Relaxed crystal structures

Ge4SiS6 (Cc), relaxed in r2SCAN+D4:
{"group": "Cc", "cell": {"a": 13.866, "b": 6.594, "c": 12.314, "beta": 110.55}, "sites": [["Ge", "4a", 0, 0.0489, 0], ["Ge", "4a", 0.0437, 0.3778, 0.2867], ["Ge", "4a", 0.2304, 0.2759, 0.7221], ["Ge", "4a", 0.3712, 0.0962, 0.0634], ["Si", "4a", 0.3193, 0.2341, 0.2918], ["S", "4a", 0.0651, 0.2489, 0.4647], ["S", "4a", 0.2326, 0.2451, 0.1133], ["S", "4a", 0.2538, -0.0007, 0.8654], ["S", "4a", 0.3084, 0.4987, 0.3872], ["S", "4a", 0.3751, 0.2263, 0.6632], ["S", "4a", 0.4811, 0.2322, 0.323]]}

GeS2 (P42/nmc), relaxed in r2SCAN+D4:
{"group": "P4_2/nmc", "origin": 1, "cell": {"a": 3.477, "c": 11.092}, "sites": [["Ge", "2a", 0, 0, 0], ["S", "4d", 0, 0.5, 0.1267]]}

GeS2 (P-3m1), relaxed in r2SCAN+D4:
{"group": "P-3m1", "cell": {"a": 3.41, "c": 5.933}, "sites": [["Ge", "1a", 0, 0, 0], ["S", "2d", "1/3", "2/3", 0.2324]]}

GeS2 (P-3m1), relaxed in optB86b-vdW:
{"group": "P-3m1", "cell": {"a": 3.43, "c": 5.839}, "sites": [["Ge", "1a", 0, 0, 0], ["S", "2d", "1/3", "2/3", 0.2396]]}

GeS2 (P-4c2), relaxed in r2SCAN+D4:
{"group": "P-4c2", "cell": {"a": 7.752, "c": 12.21}, "sites": [["Ge", "2c", 0, 0, 0], ["Ge", "8j", 0.1991, 0.3998, -0.003], ["S", "4i", 0, 0.5, 0.8804], ["S", "8j", 0.0986, 0.2022, 0.1138], ["S", "8j", 0.298, 0.5967, 0.1148]]}

GeS2 (P-3c1), relaxed in r2SCAN+D4:
{"group": "P-3c1", "cell": {"a": 9.013, "c": 12.465}, "sites": [["Ge", "2b", 0, 0, 0], ["Ge", "12g", 0.1428, 0.4289, 0.0002], ["S", "4d", "1/3", "2/3", 0.1114], ["S", "12g", 0.1895, 0.2391, 0.1104], ["S", "12g", 0.4766, 0.0958, 0.1108]]}

GeS2 (P-3), relaxed in r2SCAN+D4:
{"group": "P-3", "cell": {"a": 9.016, "c": 18.399}, "sites": [["Ge", "1a", 0, 0, 0], ["Ge", "6g", 0.1428, 0.4289, 0.0002], ["S", "2d", "1/3", "2/3", 0.0754], ["S", "6g", 0.1895, 0.239, 0.0748], ["S", "6g", 0.4766, 0.0958, 0.0751], ["Ge", "2c", 0, 0, 0.3396], ["Ge", "6g", 0.4287, 0.1427, 0.3387], ["Ge", "6g", 0.5712, 0.8571, 0.3388], ["S", "2d", "2/3", "1/3", 0.2634], ["S", "6g", 0.2384, 0.1895, 0.2643], ["S", "6g", 0.0958, 0.4762, 0.2636], ["S", "2d", "1/3", "2/3", 0.4138], ["S", "6g", 0.7613, 0.8095, 0.414], ["S", "6g", 0.9048, 0.5235, 0.4137]]}

Si5S2 (P-4m2), relaxed in r2SCAN+D4:
{"group": "P-4m2", "cell": {"a": 3.683, "c": 10.821}, "sites": [["Si", "1a", 0, 0, 0], ["Si", "2g", 0, 0.5, 0.1289], ["Si", "2f", 0.5, 0.5, 0.2565], ["S", "2g", 0, 0.5, 0.6276]]}

SiS2 (P-3m1), relaxed in r2SCAN+D4:
{"group": "P-3m1", "cell": {"a": 3.278, "c": 5.909}, "sites": [["Si", "1a", 0, 0, 0], ["S", "2d", "1/3", "2/3", 0.2219]]}

SiS2 (P-3c1), relaxed in r2SCAN+D4:
{"group": "P-3c1", "cell": {"a": 8.669, "c": 12.325}, "sites": [["Si", "2b", 0, 0, 0], ["Si", "12g", 0.1428, 0.4288, 0], ["S", "4d", "1/3", "2/3", 0.1068], ["S", "12g", 0.1899, 0.2387, 0.1062], ["S", "12g", 0.4764, 0.0956, 0.1066]]}

SiS2 (P-31c), relaxed in r2SCAN+D4:
{"group": "P-31c", "cell": {"a": 11.814, "c": 12.326}, "sites": [["Si", "2b", 0, 0, 0], ["Si", "12i", 0.0769, 0.3077, -0.0001], ["Si", "12i", 0.1537, 0.6153, 0.0001], ["S", "4f", "2/3", "1/3", 0.1056], ["S", "12i", 0.1289, 0.1794, 0.1063], ["S", "12i", 0.2045, 0.487, 0.1063], ["S", "12i", 0.359, 0.1027, 0.1066], ["S", "12i", 0.4358, 0.4104, 0.1067]]}

SiS2 (P21/c), relaxed in r2SCAN+D4:
{"group": "P2_1/c", "cell": {"a": 6.225, "b": 7.834, "c": 5.848, "beta": 103.8}, "sites": [["Si", "4e", 0.1215, 0.1352, 0.1158], ["S", "4e", 0.2273, 0.606, 0.5117], ["S", "4e", 0.2507, 0.1424, 0.4885]]}

SiS2 (Ibam), relaxed in r2SCAN+D4:
{"group": "Ibam", "cell": {"a": 9.65, "b": 5.54, "c": 5.523}, "sites": [["Si", "4a", 0, 0, 0.25], ["S", "8j", 0.1174, 0.2099, 0]]}

SiS2 (P21/c), relaxed in r2SCAN+D4:
{"group": "P2_1/c", "cell": {"a": 9.951, "b": 14.129, "c": 12.181, "beta": 93.88}, "sites": [["Si", "4e", 0.1224, 0.0154, 0.0583], ["Si", "4e", 0.4567, 0.6825, 0.0554], ["Si", "4e", 0.79, 0.3499, 0.0569], ["Si", "4e", 0.4443, 0.926, 0.0563], ["Si", "4e", 0.7773, 0.5938, 0.0523], ["Si", "4e", 0.1105, 0.2594, 0.0618], ["S", "4e", 0.5637, 0.0437, 0.1155], ["S", "4e", 0.8956, 0.7123, 0.1102], ["S", "4e", 0.23, 0.3776, 0.12], ["S", "4e", 0.9299, 0.9788, 0.1143], ["S", "4e", 0.2656, 0.6473, 0.1154], ["S", "4e", 0.5991, 0.3142, 0.1165], ["S", "4e", 0.2524, 0.9036, 0.1182], ["S", "4e", 0.5862, 0.5709, 0.1151], ["S", "4e", 0.9174, 0.2392, 0.1223], ["S", "4e", 0.5583, 0.8062, 0.1153], ["S", "4e", 0.8912, 0.4748, 0.1142], ["S", "4e", 0.2215, 0.1388, 0.1229]]}
